Relaxed crystal structures

MgRhBi2 (P-3m1), relaxed in r2SCAN:
{"group": "P-3m1", "cell": {"a": 4.469, "c": 5.54}, "sites": [["Mg", "1a", 0, 0, 0], ["Rh", "1b", 0, 0, 0.5], ["Bi", "2d", "1/3", "2/3", 0.2962]]}

NaPbBi2 (Cmm2), relaxed in r2SCAN:
{"group": "Cmm2", "cell": {"a": 6.92, "b": 10.194, "c": 3.489}, "sites": [["Na", "2a", 0, 0, 0], ["Pb", "2b", 0, 0.5, 0.1847], ["Bi", "4c", 0.25, 0.25, 0.5193]]}

KSrBi2 (P4/mmm), relaxed in r2SCAN:
{"group": "P4/mmm", "cell": {"a": 4.499, "c": 7.597}, "sites": [["K", "1a", 0, 0, 0], ["Sr", "1b", 0, 0, 0.5], ["Bi", "2h", 0.5, 0.5, 0.3023]]}

KSrBi2 (C2/m), relaxed in r2SCAN:
{"group": "C2/m", "cell": {"a": 12.373, "b": 5.041, "c": 10.556, "beta": 96.14}, "sites": [["K", "4i", 0.616, 0, 0.1156], ["Sr", "4i", 0.3636, 0, 0.3706], ["Bi", "4i", 0.9032, 0, 0.1654], ["Bi", "4i", 0.0754, 0, 0.3897]]}

NaSrBi2 (C2/m), no spin, relaxed in r2SCAN:
{"group": "C2/m", "cell": {"a": 11.151, "b": 4.965, "c": 10.907, "beta": 91.67}, "sites": [["Na", "4i", 0.6385, 0, 0.0863], ["Sr", "4i", 0.3794, 0, 0.3495], ["Bi", "4i", 0.9469, 0, 0.1346], ["Bi", "4i", 0.084, 0, 0.3928]]}

NaLiBi2 (P4/mmm), relaxed in r2SCAN:
{"group": "P4/mmm", "cell": {"a": 4.757, "c": 4.639}, "sites": [["Na", "1a", 0, 0, 0], ["Li", "1c", 0.5, 0.5, 0], ["Bi", "2e", 0, 0.5, 0.5]]}
